Relaxed structures: I4/mmm In(101) on Pm-3m ScPd3(111)

3 cells of In(101) on 1 of ScPd3(111), with [13-1] along [10-1]; the film is strained by −2.1% and −2.7% in the plane and +4.0% along its normal. The learned potential PET-MAD placed the film on the substrate, for up to three pairs of terminations. DFT then relaxed up to 6 Å on each side of the interface, with the rest of the substrate held and the rest of the film rigid, and the same atoms of each slab alone.

The interface (In15Pd18Sc6), relaxed in r2SCAN+rVV10:
39
Lattice="5.6084 0 0 -2.8042 4.857 0 0 0 38.4" pbc="T T F"
Pd -0.003 1.642 6.563
Sc 2.801 1.623 6.638
Pd -1.388 4.039 6.564
Pd 1.379 4.04 6.566
Pd 1.398 0.812 8.826
Pd 4.206 0.811 8.826
Sc -0.006 3.239 8.797
Pd 2.8 3.243 8.826
Sc 0 0 11.103
Pd 2.804 0 11.103
Pd -1.402 2.429 11.103
Pd 1.402 2.429 11.103
Pd 0 1.619 13.393
Sc 2.804 1.619 13.393
Pd -1.402 4.048 13.393
Pd 1.402 4.048 13.393
Sc 0.002 3.238 15.642
Pd 1.407 0.813 15.688
Pd 4.203 0.814 15.69
Pd 2.804 3.235 15.69
Sc 0.002 0.004 17.823
Pd 2.811 0.004 17.995
Pd 1.418 2.419 17.998
Pd 4.205 2.427 17.996
In 2.82 1.601 20.243
In 0.014 3.227 20.194
In 2.807 4.822 20.953
In 0.138 3.176 23.197
In 2.959 1.562 23.282
In -2.62 4.798 23.837
In -0.694 1.584 26.331
In 2.11 3.203 26.331
In -0.694 4.822 26.331
In 1.188 1.558 29.093
In -1.616 3.177 29.093
In 1.188 4.796 29.093
In 3.07 1.551 31.866
In 0.266 3.17 31.866
In -2.538 4.789 31.866

The strained slab of I4/mmm In(101) alone (In15), relaxed in r2SCAN+rVV10:
15
Lattice="5.6084 0 0 -2.8042 4.857 0 0 0 25.6" pbc="T T F"
In 1.203 1.539 7.162
In -1.602 3.158 7.16
In 1.203 4.777 7.158
In 3.064 1.51 9.979
In 0.26 3.129 9.978
In -2.545 4.748 9.98
In -0.675 1.549 12.796
In 2.129 3.168 12.796
In -0.675 4.787 12.796
In 1.207 1.524 15.558
In -1.597 3.143 15.558
In 1.207 4.762 15.558
In 3.089 1.517 18.331
In 0.285 3.136 18.331
In -2.519 4.755 18.331
